Relaxed structures from a DFT study of H at the Σ11 (113)[1-10] symmetric tilt grain boundary in fcc Al

They can include metastable forms and reference structures, such as a clean host or a free molecule. Learned potentials proposed many of the starting structures, and made any amorphous part.

A bicrystal and its third vector (Al154H), relaxed in r2SCAN:
155
Lattice="9.8863 4.6841 0 0 9.3683 0 0 0 26.8931" pbc="T T T"
Al 2.124 2.367 -0.001
Al 4.948 2.367 -0.001
Al 0.709 7.053 -0.001
Al 3.536 7.052 -0.001
Al 6.363 7.052 -0.001
Al 9.186 7.053 -0.001
Al 7.772 11.738 -0.001
Al 2.124 4.905 1.331
Al 4.948 4.905 1.331
Al 7.773 4.905 1.331
Al 0.709 9.59 1.331
Al 3.536 9.589 1.331
Al 6.363 9.59 1.331
Al 9.186 9.589 1.331
Al 0.71 2.767 2.462
Al 3.536 2.766 2.464
Al 2.123 7.451 2.464
Al 4.949 7.451 2.464
Al 7.774 7.45 2.465
Al 6.362 12.135 2.462
Al 9.184 12.134 2.465
Al 0.711 5.329 3.713
Al 3.536 5.329 3.713
Al 6.361 5.329 3.713
Al 9.184 5.33 3.713
Al 2.123 10.014 3.712
Al 4.949 10.014 3.712
Al 7.774 10.014 3.713
Al 2.122 3.193 4.888
Al 4.95 3.193 4.888
Al 0.71 7.876 4.89
Al 3.536 7.878 4.891
Al 6.361 7.876 4.89
Al 9.182 7.878 4.889
Al 7.776 12.562 4.889
Al 0.709 1.063 6.118
Al 2.122 5.748 6.119
Al 4.95 5.748 6.119
Al 7.773 5.749 6.121
Al 3.536 10.431 6.115
Al 6.363 10.432 6.118
Al 9.185 10.433 6.121
Al 0.707 3.618 7.303
Al 3.536 3.615 7.297
Al 6.365 3.618 7.303
Al 2.123 8.301 7.309
Al 4.948 8.301 7.308
Al 7.774 8.303 7.312
Al 9.184 12.987 7.312
Al 2.118 1.484 8.526
Al 0.711 6.175 8.543
Al 3.536 6.171 8.534
Al 6.36 6.175 8.543
Al 9.182 6.174 8.541
Al 4.953 10.852 8.526
Al 7.776 10.858 8.541
Al 2.114 4.03 9.687
Al 4.958 4.03 9.687
Al 7.775 4.041 9.719
Al 0.711 8.723 9.721
Al 3.536 8.719 9.711
Al 6.36 8.723 9.721
Al 9.183 8.725 9.719
Al 3.536 1.891 10.929
Al 0.705 1.926 10.967
Al 2.133 6.603 10.973
Al 4.939 6.603 10.973
Al 7.767 6.604 10.975
Al 6.367 11.294 10.967
Al 9.191 11.289 10.975
Al 3.536 4.37 12.02
Al 0.719 4.465 12.106
Al 6.353 4.465 12.106
Al 9.181 4.468 12.11
Al 2.111 9.178 12.101
Al 4.961 9.178 12.101
Al 7.777 9.152 12.11
Al 2.119 2.325 13.445
H 3.54 5.371 13.445
Al 0.719 7.008 13.445
Al 6.353 7.008 13.445
Al 9.182 7.005 13.445
Al 3.536 7.181 13.445
Al 4.953 11.693 13.445
Al 7.776 11.688 13.445
Al 0.719 4.465 14.785
Al 6.352 4.464 14.784
Al 9.181 4.468 14.78
Al 2.111 9.178 14.789
Al 4.96 9.178 14.789
Al 7.777 9.152 14.78
Al 3.536 4.37 14.871
Al 0.705 1.926 15.923
Al 2.133 6.603 15.917
Al 4.939 6.603 15.917
Al 7.767 6.604 15.915
Al 6.367 11.294 15.923
Al 9.191 11.288 15.915
Al 3.536 1.891 15.961
Al 2.114 4.03 17.203
Al 4.958 4.03 17.203
Al 7.775 4.041 17.171
Al 0.711 8.723 17.169
Al 3.536 8.719 17.18
Al 6.36 8.723 17.169
Al 9.183 8.725 17.171
Al 0.711 6.175 18.347
Al 6.36 6.175 18.347
Al 9.182 6.174 18.349
Al 7.776 10.858 18.349
Al 2.118 1.484 18.364
Al 3.536 6.171 18.356
Al 4.953 10.852 18.364
Al 0.707 3.618 19.587
Al 3.536 3.615 19.593
Al 6.365 3.618 19.587
Al 2.123 8.301 19.582
Al 4.948 8.301 19.582
Al 7.774 8.303 19.578
Al 9.184 12.987 19.578
Al 0.709 1.063 20.772
Al 2.122 5.748 20.771
Al 4.95 5.748 20.771
Al 7.773 5.749 20.769
Al 3.536 10.431 20.775
Al 6.363 10.432 20.772
Al 9.185 10.433 20.769
Al 2.122 3.193 22.002
Al 4.95 3.193 22.002
Al 0.71 7.876 22
Al 3.536 7.878 21.999
Al 6.361 7.876 22
Al 9.182 7.878 22.001
Al 7.776 12.562 22.001
Al 0.711 5.329 23.177
Al 3.536 5.329 23.178
Al 6.361 5.329 23.177
Al 9.184 5.33 23.177
Al 2.123 10.014 23.178
Al 4.949 10.014 23.178
Al 7.774 10.014 23.177
Al 0.71 2.767 24.428
Al 3.536 2.766 24.426
Al 2.123 7.451 24.427
Al 4.949 7.451 24.427
Al 7.774 7.45 24.425
Al 6.362 12.135 24.428
Al 9.184 12.134 24.425
Al 2.123 4.905 25.559
Al 4.948 4.905 25.559
Al 7.773 4.905 25.56
Al 0.709 9.59 25.559
Al 3.536 9.589 25.559
Al 6.363 9.59 25.559
Al 9.185 9.589 25.56

A bicrystal and its third vector (Al154), relaxed in r2SCAN:
154
Lattice="9.8863 4.6841 0 0 9.3683 0 0 0 26.8644" pbc="T T T"
Al 2.118 2.368 0
Al 4.943 2.368 0
Al 0.706 7.052 0
Al 3.531 7.052 0
Al 6.355 7.052 0
Al 9.18 7.052 0
Al 7.768 11.736 0
Al 2.118 4.905 1.332
Al 4.943 4.905 1.332
Al 7.768 4.905 1.332
Al 0.706 9.589 1.332
Al 3.531 9.589 1.332
Al 6.355 9.589 1.332
Al 9.18 9.589 1.332
Al 0.706 2.766 2.466
Al 3.531 2.766 2.466
Al 2.118 7.451 2.466
Al 4.943 7.451 2.466
Al 7.768 7.451 2.466
Al 6.355 12.135 2.466
Al 9.18 12.135 2.466
Al 0.706 5.33 3.715
Al 3.531 5.33 3.715
Al 6.355 5.33 3.715
Al 9.18 5.33 3.715
Al 2.118 10.014 3.715
Al 4.943 10.014 3.715
Al 7.768 10.014 3.715
Al 2.118 3.194 4.892
Al 4.943 3.194 4.892
Al 0.706 7.878 4.892
Al 3.531 7.878 4.892
Al 6.355 7.878 4.892
Al 9.18 7.878 4.892
Al 7.768 12.562 4.892
Al 0.706 1.065 6.121
Al 2.118 5.749 6.121
Al 4.943 5.749 6.121
Al 7.768 5.749 6.121
Al 3.531 10.433 6.121
Al 6.355 10.433 6.121
Al 9.18 10.433 6.121
Al 0.706 3.619 7.311
Al 3.531 3.619 7.311
Al 6.355 3.619 7.311
Al 2.118 8.303 7.311
Al 4.943 8.303 7.311
Al 7.768 8.303 7.311
Al 9.18 12.987 7.311
Al 2.118 1.49 8.54
Al 0.706 6.175 8.54
Al 3.531 6.175 8.54
Al 6.355 6.175 8.54
Al 9.18 6.175 8.54
Al 4.943 10.859 8.54
Al 7.768 10.859 8.54
Al 2.118 4.039 9.717
Al 4.943 4.039 9.717
Al 7.768 4.039 9.717
Al 0.706 8.723 9.717
Al 3.531 8.723 9.717
Al 6.355 8.723 9.717
Al 9.18 8.723 9.717
Al 0.706 1.918 10.966
Al 3.531 1.918 10.966
Al 2.118 6.602 10.966
Al 4.943 6.602 10.966
Al 7.768 6.602 10.966
Al 6.355 11.286 10.966
Al 9.18 11.286 10.966
Al 0.706 4.463 12.1
Al 3.531 4.463 12.1
Al 6.355 4.463 12.1
Al 9.18 4.463 12.1
Al 2.118 9.147 12.1
Al 4.943 9.147 12.1
Al 7.768 9.147 12.1
Al 2.118 2.316 13.432
Al 0.706 7 13.432
Al 3.531 7 13.432
Al 6.355 7 13.432
Al 9.18 7 13.432
Al 4.943 11.685 13.432
Al 7.768 11.685 13.432
Al 0.706 4.463 14.765
Al 3.531 4.463 14.765
Al 6.355 4.463 14.765
Al 9.18 4.463 14.765
Al 2.118 9.147 14.765
Al 4.943 9.147 14.765
Al 7.768 9.147 14.765
Al 0.706 1.918 15.898
Al 3.531 1.918 15.898
Al 2.118 6.602 15.898
Al 4.943 6.602 15.898
Al 7.768 6.602 15.898
Al 6.355 11.286 15.898
Al 9.18 11.286 15.898
Al 2.118 4.039 17.148
Al 4.943 4.039 17.148
Al 7.768 4.039 17.148
Al 0.706 8.723 17.148
Al 3.531 8.723 17.148
Al 6.355 8.723 17.148
Al 9.18 8.723 17.148
Al 2.118 1.49 18.325
Al 0.706 6.175 18.325
Al 3.531 6.175 18.325
Al 6.355 6.175 18.325
Al 9.18 6.175 18.325
Al 4.943 10.859 18.325
Al 7.768 10.859 18.325
Al 0.706 3.619 19.553
Al 3.531 3.619 19.553
Al 6.355 3.619 19.553
Al 2.118 8.303 19.553
Al 4.943 8.303 19.553
Al 7.768 8.303 19.553
Al 9.18 12.987 19.553
Al 0.706 1.065 20.743
Al 2.118 5.749 20.743
Al 4.943 5.749 20.743
Al 7.768 5.749 20.743
Al 3.531 10.433 20.743
Al 6.355 10.433 20.743
Al 9.18 10.433 20.743
Al 2.118 3.194 21.972
Al 4.943 3.194 21.972
Al 0.706 7.878 21.972
Al 3.531 7.878 21.972
Al 6.355 7.878 21.972
Al 9.18 7.878 21.972
Al 7.768 12.562 21.972
Al 0.706 5.33 23.149
Al 3.531 5.33 23.149
Al 6.355 5.33 23.149
Al 9.18 5.33 23.149
Al 2.118 10.014 23.149
Al 4.943 10.014 23.149
Al 7.768 10.014 23.149
Al 0.706 2.766 24.399
Al 3.531 2.766 24.399
Al 2.118 7.451 24.399
Al 4.943 7.451 24.399
Al 7.768 7.451 24.399
Al 6.355 12.135 24.399
Al 9.18 12.135 24.399
Al 2.118 4.905 25.532
Al 4.943 4.905 25.532
Al 7.768 4.905 25.532
Al 0.706 9.589 25.532
Al 3.531 9.589 25.532
Al 6.355 9.589 25.532
Al 9.18 9.589 25.532

A bicrystal and its third vector (Al66H), relaxed in r2SCAN:
67
Lattice="4.237 4.6841 0 -4.237 4.6841 0.0001 -0.0006 0.0003 26.9654" pbc="T T T"
Al -0.704 2.344 0
Al -2.113 7.026 0
Al 0.705 7.027 0
Al -3.53 4.877 1.336
Al -0.705 4.879 1.335
Al 2.12 4.877 1.336
Al -2.118 2.744 2.463
Al 0.709 2.744 2.463
Al -0.704 7.428 2.467
Al -2.116 5.311 3.718
Al 0.707 5.311 3.717
Al 3.532 5.312 3.717
Al -0.704 3.181 4.893
Al 2.12 3.179 4.893
Al 0.708 7.863 4.893
Al 0.707 1.057 6.122
Al -0.704 5.741 6.128
Al 2.121 5.742 6.122
Al -2.113 3.619 7.317
Al 0.704 3.619 7.317
Al -0.704 8.299 7.314
Al -0.704 1.498 8.548
Al -2.12 6.179 8.547
Al 0.712 6.179 8.547
Al -3.522 4.048 9.71
Al 2.113 4.047 9.709
Al -0.705 4.06 9.729
Al 0.696 1.953 10.994
Al -0.703 6.602 10.959
Al 2.133 6.637 10.994
Al 3.533 4.409 12.05
Al -2.132 4.527 12.128
Al 0.725 4.527 12.127
Al 2.117 2.363 13.483
Al -0.703 2.535 13.483
H 3.543 5.417 13.482
Al 0.715 7.046 13.483
Al -2.131 4.527 14.838
Al 0.725 4.527 14.838
Al 3.533 4.41 14.915
Al 0.697 1.953 15.972
Al -0.703 6.603 16.006
Al 2.134 6.638 15.972
Al -0.704 4.061 17.237
Al -3.522 4.048 17.256
Al 2.114 4.048 17.256
Al -0.704 1.499 18.418
Al -2.12 6.179 18.419
Al 0.712 6.179 18.418
Al -2.113 3.619 19.648
Al 0.705 3.619 19.649
Al -0.704 8.3 19.651
Al 0.708 1.058 20.843
Al -0.704 5.742 20.838
Al 2.122 5.742 20.843
Al -0.704 3.182 22.072
Al 2.12 3.18 22.072
Al 0.709 7.864 22.072
Al -2.116 5.311 23.248
Al 0.708 5.311 23.248
Al 3.533 5.312 23.249
Al -2.118 2.745 24.503
Al 0.709 2.745 24.503
Al -0.704 7.429 24.498
Al -3.529 4.878 25.63
Al -0.704 4.88 25.63
Al 2.121 4.878 25.63

A bicrystal and its third vector (Al66), relaxed in r2SCAN:
66
Lattice="4.237 4.6841 0 -4.237 4.6841 0 0 0 26.8962" pbc="T T T"
Al -0.706 2.352 0
Al 2.118 2.352 0
Al 0.706 7.036 0
Al -3.531 4.886 1.336
Al -0.706 4.886 1.336
Al 2.118 4.886 1.336
Al -2.118 2.752 2.468
Al 0.706 2.752 2.468
Al -0.706 7.436 2.468
Al -2.118 5.318 3.719
Al 0.706 5.318 3.719
Al 3.531 5.318 3.719
Al -0.706 3.187 4.898
Al 2.118 3.187 4.898
Al 0.706 7.871 4.898
Al 0.706 1.063 6.126
Al -0.706 5.747 6.126
Al 2.118 5.747 6.126
Al -2.118 3.621 7.322
Al 0.706 3.621 7.322
Al -0.706 8.306 7.322
Al -0.706 1.498 8.55
Al -2.118 6.182 8.55
Al 0.706 6.182 8.55
Al -3.531 4.05 9.729
Al -0.706 4.05 9.729
Al 2.118 4.05 9.729
Al 0.706 1.932 10.98
Al -0.706 6.617 10.98
Al 2.118 6.617 10.98
Al -2.118 4.482 12.112
Al 0.706 4.482 12.112
Al 3.531 4.482 12.112
Al -0.706 2.332 13.448
Al -2.118 7.016 13.448
Al 0.706 7.016 13.448
Al -2.118 4.482 14.784
Al 0.706 4.482 14.784
Al 3.531 4.482 14.784
Al 0.706 1.932 15.916
Al -0.706 6.617 15.916
Al 2.118 6.617 15.916
Al -3.531 4.05 17.168
Al -0.706 4.05 17.168
Al 2.118 4.05 17.168
Al -0.706 1.498 18.346
Al -2.118 6.182 18.346
Al 0.706 6.182 18.346
Al -2.118 3.621 19.574
Al 0.706 3.621 19.574
Al -0.706 8.306 19.574
Al 0.706 1.063 20.77
Al -0.706 5.747 20.77
Al 2.118 5.747 20.77
Al -0.706 3.187 21.998
Al 2.118 3.187 21.998
Al 0.706 7.871 21.998
Al -2.118 5.318 23.177
Al 0.706 5.318 23.177
Al 3.531 5.318 23.177
Al -2.118 2.752 24.428
Al 0.706 2.752 24.428
Al -0.706 7.436 24.428
Al -3.531 4.886 25.561
Al -0.706 4.886 25.561
Al 2.118 4.886 25.561

A bicrystal and its third vector (Al22H), relaxed in r2SCAN:
23
Lattice="2.8246 0 0 1.4123 4.6841 0.0006 -0.0001 0.0037 27.1128" pbc="T T T"
Al 2.123 2.343 -0.001
Al 0.711 0.196 1.333
Al 3.535 2.745 2.456
Al 2.123 0.62 3.711
Al 2.123 3.168 4.878
Al 0.711 1.045 6.118
Al 3.536 3.601 7.296
Al 2.124 1.478 8.538
Al 2.123 4.032 9.678
Al 0.713 1.935 10.975
Al 3.537 4.48 12.061
H 2.13 0.783 13.553
Al 2.126 2.57 13.559
Al 3.537 4.486 15.05
Al 0.713 1.942 16.137
Al 2.123 4.039 17.433
Al 2.123 1.485 18.574
Al 3.536 3.608 19.815
Al 0.711 1.052 20.994
Al 2.123 3.175 22.234
Al 2.123 0.628 23.4
Al 3.535 2.753 24.655
Al 0.71 0.204 25.778

A bicrystal and its third vector (Al22), relaxed in r2SCAN:
{"group": "Cmcm", "cell": {"a": 2.825, "b": 9.368, "c": 26.903}, "sites": [["Al", "4c", 0, 0.4973, 0.25], ["Al", "8f", 0, 0.0457, 0.6582], ["Al", "8f", 0, 0.1364, 0.0222], ["Al", "8f", 0, 0.2264, 0.2003], ["Al", "8f", 0, 0.3186, 0.6117], ["Al", "8f", 0, 0.4095, 0.068]]}
